Relaxed structures: amorphous In47Zn32Si13Sn8 oxide

A learned potential made each cell by melting and quenching, and DFT then relaxed it at 0 K.

A cell of the glass, with its volume free (In20O59Si5Sn3Zn13), relaxed in r2SCAN+rVV10:
100
Lattice="10.8803 0 0 0 10.8803 0 0 0 10.8803" pbc="T T T"
O 5.938 4.744 0.045
O 2.93 7.259 0.287
Si 10.391 9.369 0.435
O 10.592 2.736 0.654
O 0.86 10.245 0.674
O 6.406 10.744 0.659
Si 6.598 1.462 1.038
O 8.739 5.573 0.985
O 5.141 2.15 1.128
O 3.169 4.208 1.321
O 3.767 9.908 1.521
O 5.503 7.521 1.568
O 2.177 1.453 1.793
In 2.095 5.853 1.799
In 7.948 7.468 1.802
O 9.758 8.893 1.899
O 7.376 1.393 2.508
Sn 0.458 2.343 2.474
In 5.51 9.917 2.51
In 2.022 10.308 2.468
In 3.632 2.717 2.697
Zn 9.433 5.035 2.708
O 0.433 5.883 2.988
Si 4.911 7.108 3.055
O 7.323 9.117 3.089
O 10.758 0.541 3.231
O 3.497 6.347 3.26
In 8.846 10.509 3.342
O 9.931 3.367 3.533
Zn 10.58 7.788 3.519
O 8.866 6.758 3.602
O 1.448 8.652 3.602
O 1.786 3.3 3.721
O 6.164 6.324 3.723
O 5.183 3.435 3.805
O 5.117 0.624 3.86
O 4.638 8.505 3.883
Sn 6.557 2.076 4.308
O 2.482 0.215 4.465
In 0.67 4.67 4.824
Zn 7.496 7.529 4.774
O 9.788 9.272 4.851
O 8.212 0.968 4.97
In 2.85 7.877 5.008
In 0.595 10.509 5.166
In 5.708 4.996 5.277
Zn 9.326 2.657 5.385
O 7.385 3.562 5.371
Sn 4.114 0.296 5.602
O 1.635 6.226 5.811
O 10.044 4.269 6.147
O 4.292 6.697 6.149
O 5.787 1.387 6.238
O 7.194 9.007 6.175
O 10.75 1.197 6.378
O 7 6.362 6.406
O 1.351 8.927 6.387
O 4.424 3.925 6.546
O 4.114 9.363 6.489
Zn 9.169 8.736 6.647
In 7.41 0.13 6.757
O 3.141 0.804 7.241
In 3.092 5.367 7.216
Zn 0.604 7.22 7.185
In 5.631 7.963 7.15
In 8.655 5.271 7.286
Zn 5.903 3.109 7.53
O 9.653 7.127 7.463
O 1.62 3.993 7.7
O 9.192 10.477 7.751
Si 10.436 0.703 7.917
Zn 2.849 2.528 7.946
In 2.405 9.7 7.971
O 7.257 4.142 8.324
O 2.066 7.367 8.55
O 6.446 10.687 8.553
O 0.778 10.858 8.688
O 9.985 1.979 8.833
O 4.753 2.435 8.928
Zn 4.746 0.553 8.967
O 5.172 8.192 9.223
O 9.632 4.847 9.322
O 3.633 5.475 9.373
In 0.49 3.628 9.504
O 3.307 10.402 9.685
O 2.227 2.487 9.9
Si 2.376 6.446 9.86
In 7.39 9.648 9.997
In 7.859 4.192 10.335
Zn 10 6.378 10.426
O 10.636 8.106 10.386
Zn 1.842 0.71 10.484
In 4.165 3.552 10.543
O 1.159 5.553 10.509
In 5.628 6.652 10.47
O 7.564 7.715 10.62
Zn 9.463 1.435 10.663
O 9.23 10.408 10.738
Zn 3.817 8.952 10.789
O 7.627 2.163 10.865

A cell of the glass, with its volume free (In18O58Si6Sn3Zn13), relaxed in r2SCAN+rVV10:
98
Lattice="10.7032 0 0 0 10.7032 0 0 0 10.7032" pbc="T T T"
O 8.726 2.974 0.223
O 0.109 4.503 0.292
In 1.361 6.211 0.423
Zn 7.199 7.504 0.42
O 6.753 5.458 0.545
O 0.199 7.909 0.686
O 3.174 4.907 0.779
In 4.706 1.425 0.965
Si 9.728 3.714 1.25
O 1.647 0.109 1.38
In 7.69 10.359 1.724
O 5.51 7.222 1.943
O 8.054 8.298 1.935
O 5.607 10.49 1.956
O 9.812 10.479 2.007
O 10.541 2.543 2.107
O 9.088 4.757 2.326
Zn 9.974 8.387 2.279
O 3.234 8.946 2.295
O 1.31 5.903 2.521
In 6.96 5.549 2.563
Si 2.146 10.109 2.713
Si 9.82 1.2 2.764
O 8.202 1.514 2.791
O 3.976 2.742 2.795
In 3.01 4.643 2.979
Sn 5.157 8.805 3.088
Zn 2.271 7.408 3.226
O 0.991 9.152 3.427
O 6.303 3.749 3.457
O 2.654 0.509 3.773
In 10.511 5.213 3.917
Si 5.04 2.867 4.05
O 3.782 6.39 3.957
O 10.109 7.332 4.073
O 10.455 1.166 4.25
Zn 1.463 2.064 4.241
O 6.771 9.373 4.227
O 7.387 6.234 4.353
O 5.734 1.502 4.512
In 7.812 2.624 4.514
O 1.557 3.984 4.467
Si 0.43 8.559 4.945
O 4.159 9.015 4.887
In 8.154 7.989 4.976
O 9.335 3.985 5.118
O 4.248 3.699 5.231
O 1.561 7.359 5.267
O 9.689 9.295 5.378
Sn 3.599 7.278 5.833
O 8.118 1.117 5.947
Zn 8.036 5.207 5.894
In 3.04 10.682 5.861
In 6.345 10.657 5.893
O 1.193 9.721 5.999
O 1.712 1.643 6.221
In 10.194 0.464 6.333
O 6.817 3.767 6.363
O 5.45 6.65 6.437
In 2.321 3.555 6.621
O 3.124 5.548 6.849
O 8.367 6.858 6.798
O 4.638 0.434 6.984
Sn 5.12 4.668 6.968
Zn 8.086 2.62 7.393
O 3.126 8.436 7.496
O 6.886 9.4 7.49
O 9.861 1.922 7.826
Zn 1.214 8.986 7.92
O 4.038 3.241 7.973
In 6.691 7.383 8.057
Zn 9.464 6.159 8.288
O 10.202 9.91 8.253
Zn 2.1 6.224 8.359
Zn 4.984 1.629 8.494
O 8.802 4.37 8.516
O 1.635 4.215 8.6
O 0.409 7.147 8.579
O 6.958 1.849 8.771
O 5.825 5.318 8.774
Zn 6.803 10.497 9.089
In 10.552 3.357 9.19
Zn 9.448 0.726 9.367
In 3.894 9.07 9.392
O 8.292 7.256 9.523
O 2.064 10.132 9.555
O 5.614 7.935 9.849
In 9.787 8.628 9.825
O 4.996 0.122 9.868
Zn 3.305 3.572 9.895
In 7.073 3.806 9.879
O 2.964 7.078 9.966
O 0.362 1.462 10.176
O 8.267 10.233 10.36
Si 1.715 0.683 10.55
O 2.885 1.803 10.644
O 5.231 3.095 10.622
In 4.768 6.11 10.7

A cell of the glass, with its volume free (In20O61Si5Sn4Zn13), relaxed in r2SCAN+rVV10:
103
Lattice="10.9396 0 0 0 10.9396 0 0 0 10.9396" pbc="T T T"
In 7.192 2.003 0.041
O 9.439 6.81 0.033
Sn 1.718 10.047 0.173
O 6.112 6.637 0.423
O 7.383 4.049 0.584
In 9.589 10.727 0.614
O 0.847 5.788 0.717
O 1.097 3.228 0.824
In 3.068 2.441 0.853
O 5.166 2.407 0.868
O 0.626 8.316 0.893
In 4.709 8.259 0.938
In 5.46 4.627 1.049
In 7.924 7.801 1.098
O 3.418 4.619 1.327
O 9.739 4.376 1.376
O 3.233 9.641 1.482
O 0.599 0.084 1.59
O 8.009 0.846 1.556
Si 0.359 4.442 1.631
O 6.414 8.954 2.246
O 9.169 9.224 2.167
In 8.056 4.44 2.629
O 7.803 6.467 2.723
O 4.436 7.201 2.748
O 2.972 1.932 2.84
Zn 2.979 5.856 2.773
Zn 5.029 2.197 2.906
In 10.911 8.503 3.033
In 7.602 10.497 3.09
O 5.871 4.013 3.179
O 0.88 4.598 3.154
Zn 1.351 0.581 3.327
O 1.835 7.464 3.449
In 3.387 8.909 3.502
O 5.993 0.818 3.844
In 6.369 7.475 3.881
O 8.774 3.18 3.99
O 0.408 9.989 4.365
In 2.224 3.103 4.507
O 3.096 5.014 4.517
O 2.879 10.636 4.558
O 0.572 1.875 4.695
O 10.417 7.224 4.679
O 8.65 0.202 4.828
O 4.97 9.098 5.012
Zn 10.297 3.48 5.112
In 1.291 6.167 5.114
O 7.961 8.326 5.067
In 7.576 2.04 5.209
O 4.071 2.309 5.325
In 4.995 4.373 5.278
Sn 4.651 0.292 5.363
O 5.698 6.31 5.393
Zn 10.539 0.419 5.653
Si 9.192 7.429 5.772
Zn 1.651 9.448 5.776
O 0.775 4.42 6.094
Zn 4.329 7.382 6.098
O 8.807 5.931 6.162
O 6.43 0.631 6.424
O 6.447 3.414 6.438
O 2.279 7.671 6.398
In 7.933 9.958 6.495
O 9.095 2.845 6.586
O 9.629 8.501 6.946
O 4.025 4.934 7.124
O 0.962 10.64 7.087
O 4.048 0.157 7.361
In 7.919 4.621 7.443
O 9.268 0.251 7.608
In 5.723 1.836 7.992
Zn 0.538 4.237 8.042
O 4.5 7.654 7.984
O 6.805 9.336 8.083
Zn 10.506 9.707 8.226
In 2.236 0.845 8.303
Sn 9.374 2.095 8.425
Zn 4.576 9.586 8.406
O 0.553 2.226 8.501
O 3.797 2.563 8.515
Si 3.694 4.202 8.487
In 2.414 7.63 8.586
O 9.662 4.224 8.846
O 7.398 2.73 8.889
O 7.309 5.95 8.922
O 2.207 4.701 9.009
O 2.671 9.614 9.31
Sn 5.53 6.624 9.39
O 0.596 7.165 9.374
Si 6.857 9.838 9.62
O 6.364 0.453 9.694
O 4.762 4.717 9.661
O 0.022 10.243 9.994
O 5.562 8.928 10.109
O 9.415 1.647 10.4
Zn 8.728 5 10.398
O 3.582 7.087 10.381
O 2.247 1.048 10.468
Zn 0.395 1.988 10.513
O 8.116 9.436 10.538
Zn 2.588 5.478 10.758
Si 0.09 7.079 10.9

A cell of the glass, with its volume free (In20O60Si5Sn3Zn14), relaxed in r2SCAN+rVV10:
102
Lattice="10.8914 0 0 0 10.8914 0 0 0 10.8914" pbc="T T T"
O 3.365 0.568 0.33
Sn 4.428 5.227 0.373
O 10.696 5.993 0.409
In 6.718 8.213 0.368
In 7.144 2.723 0.471
O 10.738 1.822 0.586
In 10.762 3.862 0.58
In 9.384 10.863 0.58
O 1.991 8.521 0.736
O 3.738 3.211 0.792
O 4.865 7.268 0.832
O 10.082 8.583 0.752
O 6.25 4.596 0.854
O 7.957 6.739 1.391
O 7.578 9.785 1.455
In 1.711 6.34 1.674
O 1.196 4.323 2.074
In 3.441 0.178 2.293
O 5.474 0.475 2.332
Zn 0.18 1.711 2.443
O 3.752 5.512 2.375
In 9.709 7.329 2.418
O 7.69 2.923 2.46
O 10.167 0.016 2.55
In 7.36 5.005 2.589
Zn 4.308 7.678 2.688
Si 6.605 10.28 2.675
In 2.993 3.574 2.787
O 2.109 1.65 2.973
O 9.426 5.226 3.178
O 0.752 7.367 3.177
O 5.975 8.848 3.248
O 3.201 9.371 3.3
O 7.543 0.114 3.805
O 10.516 2.796 4.013
Zn 7.261 2.158 4.141
O 9.029 8.517 4.083
O 4.817 3.333 4.25
O 6.481 5.978 4.196
Sn 9.448 10.478 4.32
Si 9.723 4.181 4.434
O 3.579 7.229 4.495
In 1.594 8.691 4.552
O 2.432 4.172 4.843
In 4.417 5.388 4.791
In 7.161 7.885 4.842
In 1.466 2.047 4.947
O 8.227 3.782 5.028
Zn 4.354 9.044 5.016
O 0.465 10.695 5.103
O 3.442 1.285 5.398
Si 4.669 2.349 5.594
O 10.477 4.962 5.638
O 6.15 1.688 5.661
Zn 1.466 5.594 5.662
O 8.893 0.53 6.009
O 5.98 9.146 6.005
O 0.877 7.393 6.136
O 2.832 9.428 6.142
In 7.265 5.115 6.402
O 8.14 7.034 6.512
Zn 6.874 0.197 6.647
O 5.313 5.818 6.622
Zn 10.022 6.671 6.646
O 0.773 2.281 6.819
O 4.307 3.129 7.003
Zn 3.232 0.258 7.136
Sn 10.59 0.364 7.17
O 10.236 9.271 7.434
O 2.201 5.406 7.61
In 1.555 8.73 7.693
O 4.964 0.21 7.874
In 2.257 3.354 7.857
O 7.493 3.751 7.944
Zn 4.035 6.12 8.041
O 1.535 10.854 8.042
Zn 8.592 8.622 8.139
In 5.366 9.046 8.06
O 7.315 10.043 8.224
O 9.868 5.68 8.425
Zn 5.653 3.403 8.464
In 9.501 3.435 8.545
O 3.574 7.981 8.547
O 10 1.432 8.736
O 4.774 4.902 9.334
In 0.974 5.849 9.333
O 2.754 2.106 9.386
O 0.627 3.748 9.413
O 0.718 7.938 9.444
O 7.675 7.567 9.511
Zn 6.272 0.251 9.617
Zn 0.948 1.212 9.792
O 5.392 2.091 10.04
O 5.348 9.425 10.203
In 8.784 6.063 10.301
Zn 3.625 8.407 10.526
O 0.327 10.382 10.451
O 7.807 0.968 10.6
Si 3.828 1.973 10.595
O 8.786 3.962 10.577
O 2.607 5.933 10.713
Si 0.59 8.838 10.829

A cell of the glass, with its volume free (In18O58Si6Sn3Zn13), relaxed in r2SCAN+rVV10:
98
Lattice="10.8424 0 0 0 10.8424 0 0 0 10.8424" pbc="T T T"
Sn 0.532 2.006 0.236
In 1.212 5.696 0.436
O 1.741 3.656 0.631
O 9.909 0.675 0.697
Zn 3.122 8.075 0.723
In 8.228 2.01 0.961
O 4.811 9.024 1.095
O 9.932 3.261 1.181
O 6.705 3.495 1.343
O 10.232 8.777 1.33
O 7.913 6.523 1.457
In 3.494 0.109 1.645
O 3.934 2.307 1.552
O 2.709 6.398 1.748
O 1.501 1.098 1.76
In 6.456 8.052 1.868
O 10.722 5.668 2.051
O 5.299 6.202 2.159
O 2.333 9.3 2.157
O 7.34 0.762 2.314
Si 10.168 4.201 2.485
In 0.418 10.157 2.525
In 9.531 7.359 2.625
In 5.697 1.97 2.667
Si 3.809 5.984 2.843
In 2.307 2.942 2.886
In 6.877 4.947 2.927
O 8.801 4.318 3.312
O 4.599 0.349 3.352
O 3.697 4.467 3.432
O 7.735 8.641 3.43
O 0.345 3.535 3.56
O 9.96 0.185 3.813
Zn 8.047 10.649 3.848
Zn 2.731 8.579 4.031
O 0.712 8.373 4.054
O 6.253 3.239 4.171
O 3.709 6.899 4.196
O 1.921 1.645 4.468
O 9.405 6.543 4.572
O 6.526 5.981 4.753
Zn 3.517 0.819 4.881
In 10.788 1.549 5.113
In 9.635 4.492 5.328
In 7.563 7.655 5.332
O 7.044 0.256 5.457
O 8.915 2.547 5.482
In 4.651 5.332 5.521
O 3.35 9.751 5.458
Sn 0.019 7.488 5.671
Sn 6.882 2.264 5.843
O 0.737 5.539 5.801
O 4.858 1.573 6.157
O 9.203 8.53 6.204
O 3.04 4.136 6.319
O 5.941 8.367 6.513
In 5.236 10.342 6.511
O 0.267 0.159 6.77
O 0.509 3.159 6.75
O 5.865 3.995 6.755
Si 1.527 4.466 6.804
Zn 1.947 9.874 6.824
O 8.988 5.21 7.153
O 1.074 8.16 7.216
Zn 4.276 2.964 7.397
O 4.41 6.392 7.367
Zn 9.645 9.761 7.517
O 7.422 2.235 7.828
Zn 7.145 4.894 7.84
Si 5.504 7.505 7.861
O 3.303 10.779 7.876
Zn 0.174 1.515 8.084
O 1.516 5.04 8.335
O 6.352 10.649 8.3
O 6.889 6.826 8.386
O 8.968 0.231 8.748
Si 7.477 0.923 8.737
In 9.971 4.481 8.792
Zn 3.293 5.972 8.934
Zn 0.569 7.552 9
O 4.753 8.353 8.987
O 3.563 2.345 9.051
Si 3.063 0.798 9.199
O 9.682 8.46 9.152
O 10.356 2.635 9.462
O 1.469 0.846 9.618
O 7.906 4.785 9.711
O 10.382 6.082 10.038
O 4.476 4.897 10.084
In 8.32 6.9 10.064
O 2.169 7.196 10.096
In 5.651 9.821 10.116
O 7.077 1.114 10.309
O 3.892 0.13 10.433
Zn 6.228 4.51 10.603
In 9.225 9.844 10.619
Zn 3.647 3.342 10.78
O 7.395 8.801 10.837

A cell of the glass, with its volume free (In20O61Si5Sn4Zn13), relaxed in r2SCAN+rVV10:
103
Lattice="10.8969 0 0 0 10.8969 0 0 0 10.8969" pbc="T T T"
O 0.12 1.72 0.02
O 9.413 5.289 0.006
O 5.569 7.151 0.029
O 0.703 9.99 0.139
O 6.136 0.641 0.375
O 2.968 1.246 0.367
In 2.288 6.075 0.478
In 10.507 8.146 0.546
In 7.315 8.158 0.523
O 7.005 4.179 0.806
Zn 2.521 10.119 0.917
O 0.947 4.415 1.105
Zn 10.053 0.261 1.244
Si 8.313 5.031 1.205
Zn 7.103 2.213 1.27
O 3.942 5.082 1.263
O 8.932 9.474 1.272
Zn 4.539 1.111 1.54
In 1.551 2.321 1.519
O 2.766 7.984 1.474
O 8.122 6.551 1.78
Zn 4.542 8.711 1.849
O 8.566 1.169 2.191
O 0.269 7.016 2.182
O 9.135 4.091 2.255
O 6.355 8.568 2.434
O 3.793 10.479 2.543
O 0.751 0.592 2.576
O 5.663 2.181 2.624
In 4.721 3.996 2.828
Sn 10.841 5.098 2.83
O 2.945 2.889 2.886
In 7.714 10.2 2.955
O 6.274 5.117 3.427
In 1.981 7.598 3.431
Zn 9.421 2.301 3.492
O 0.281 3.157 3.551
Zn 8.547 7.294 3.588
Zn 5.757 6.976 3.773
O 1.637 5.469 3.897
O 9.076 9.047 4.025
Si 1.167 0.143 4.097
O 3.933 7.469 4.236
O 1.456 9.463 4.184
O 9.553 5.716 4.278
In 4.383 0.352 4.442
O 6.44 10.854 4.407
Sn 2.026 3.541 4.541
O 2.3 1.187 4.798
In 7.684 4.585 4.859
O 3.925 4.087 5.012
O 8.377 2.63 5.053
O 7.198 6.809 5.099
O 10.858 0.471 5.204
In 9.987 9.537 5.805
In 7.228 1.091 5.935
O 5.163 1.88 5.889
O 3.892 9.98 5.978
Zn 9.782 6.5 6.064
Si 4.749 3.411 6.249
O 0.207 7.833 6.171
In 3.638 7.94 6.237
O 1.215 3.469 6.398
O 6.094 4.287 6.546
Zn 1.051 1.434 6.614
O 8.786 4.945 6.789
O 8.364 10.415 6.753
Zn 10.218 3.725 6.962
O 2.276 6.394 6.955
In 6.761 6.432 7.089
O 3.718 3.448 7.522
O 8.588 7.515 7.484
O 5.193 7.596 7.538
Zn 3.477 10.565 7.704
O 10.278 1.88 7.847
O 7.469 1.849 7.885
Sn 2.229 4.789 8.072
In 1.008 7.817 8.137
O 10.753 9.639 8.205
O 1.974 0.867 8.289
O 2.844 8.796 8.262
O 0.055 5.043 8.43
Zn 6.742 3.538 8.557
In 8.481 9.385 8.553
Si 8.86 1.75 8.71
O 4.815 0.487 8.87
O 6.965 5.455 8.978
In 9.027 6.011 8.97
Sn 0.373 0.277 9.41
In 3.563 2.17 9.419
In 4.341 7.868 9.413
O 3.416 5.88 9.516
O 9.123 0.365 9.563
O 8.813 3.078 9.624
O 1.909 3.495 9.55
O 6.643 9.487 9.637
O 5.289 3.206 9.812
O 0.885 7.115 10.121
O 8.929 7.884 10.054
Si 5.533 10.595 10.11
In 10.76 3.76 10.217
In 5.356 5.101 10.597
O 4.33 9.627 10.757
